Relaxed crystal structures

La2O(CN2)2 (C2/c), relaxed in PBE:
{"group": "C2/c", "cell": {"a": 13.583, "b": 6.283, "c": 6.154, "beta": 104.73}, "sites": [["La", "8f", 0.1004, 0.2144, 0.0759], ["C", "8f", 0.1522, 0.2755, 0.6117], ["O", "4e", 0, 0.9737, 0.25], ["N", "8f", 0.0922, 0.3832, 0.4681], ["N", "8f", 0.2079, 0.1616, 0.7547]]}

Y2O2(CN2) (P-3m1), relaxed in PBE:
{"group": "P-3m1", "cell": {"a": 3.73, "c": 8.209}, "sites": [["Y", "2d", "1/3", "2/3", 0.1771], ["O", "2d", "1/3", "2/3", 0.8966], ["C", "1b", 0, 0, 0.5], ["N", "2c", 0, 0, 0.3496]]}

Sr(OCN)2 (Fdd2), relaxed in PBE:
{"group": "Fdd2", "cell": {"a": 12.068, "b": 11.561, "c": 6.151}, "sites": [["Sr", "8a", 0, 0, 0], ["C", "16b", 0.3729, -0.002, 0.0158], ["N", "16b", 0.3676, 0.0606, 0.1696], ["O", "16b", 0.3806, 0.934, 0.8584]]}

Ba(OCN)2 (P21/m), relaxed in PBE:
{"group": "P2_1/m", "cell": {"a": 9.73, "b": 4.331, "c": 5.618, "beta": 100}, "sites": [["Ba", "2e", 0.2182, 0.75, 0.1665], ["N", "2e", 0.0938, 0.25, 0.8631], ["C", "2e", 0.1133, 0.25, 0.6582], ["O", "2e", 0.1293, 0.25, 0.4488], ["O", "2e", 0.3383, 0.75, 0.7085], ["C", "2e", 0.4655, 0.75, 0.7449], ["N", "2e", 0.5904, 0.75, 0.7804]]}

TlOCN (Ima2), relaxed in PBE:
{"group": "Ima2", "cell": {"a": 7.439, "b": 6.47, "c": 6.469}, "sites": [["Tl", "4a", 0, 0, 0], ["C", "4b", 0.25, 0.4944, 0.0485], ["N", "4b", 0.25, 0.6186, 0.1869], ["O", "4b", 0.25, 0.3674, 0.9095]]}

Lu2O2(CN2) (P-3m1), relaxed in PBE:
{"group": "P-3m1", "cell": {"a": 3.649, "c": 8.146}, "sites": [["Lu", "2d", "1/3", "2/3", 0.1762], ["O", "2d", "1/3", "2/3", 0.8971], ["C", "1b", 0, 0, 0.5], ["N", "2c", 0, 0, 0.3485]]}

La2O2(CN2) (P-3m1), relaxed in PBE:
{"group": "P-3m1", "cell": {"a": 4.014, "c": 8.426}, "sites": [["La", "2d", "1/3", "2/3", 0.1823], ["O", "2d", "1/3", "2/3", 0.8966], ["C", "1b", 0, 0, 0.5], ["N", "2c", 0, 0, 0.3532]]}

BaSi2O2N2 (Cmc21), relaxed in PBE:
{"group": "Cmc2_1", "cell": {"a": 14.522, "b": 5.399, "c": 4.866}, "sites": [["Ba", "4a", 0, 0.2531, 0.74], ["Si", "8b", 0.2, 0.1605, 0.2913], ["N", "8b", 0.2215, 0.1316, 0.6453], ["O", "8b", 0.0927, 0.2341, 0.2386]]}

Ac2O2(CN2) (Cmce), relaxed in PBE:
{"group": "Cmce", "cell": {"a": 12.902, "b": 5.994, "c": 5.989}, "sites": [["Ac", "8d", 0.3507, 0, 0], ["O", "8e", 0.25, 0.2538, 0.25], ["C", "4a", 0, 0, 0], ["N", "8f", 0, 0.1459, 0.147]]}

Y2O2(CN2) (P63/mmc), relaxed in PBE:
{"group": "P6_3/mmc", "cell": {"a": 3.729, "c": 16.426}, "sites": [["Y", "4f", "1/3", "2/3", 0.0885], ["O", "4f", "1/3", "2/3", 0.9483], ["C", "2b", 0, 0, 0.25], ["N", "4e", 0, 0, 0.1748]]}

Ac2O(CN2)2 (C2/c), relaxed in PBE:
{"group": "C2/c", "cell": {"a": 14.046, "b": 6.493, "c": 6.332, "beta": 105.46}, "sites": [["Ac", "8f", 0.1015, 0.2146, 0.0778], ["C", "8f", 0.1507, 0.2741, 0.6124], ["O", "4e", 0, 0.9753, 0.25], ["N", "8f", 0.0917, 0.3805, 0.4746], ["N", "8f", 0.2059, 0.1621, 0.7496]]}
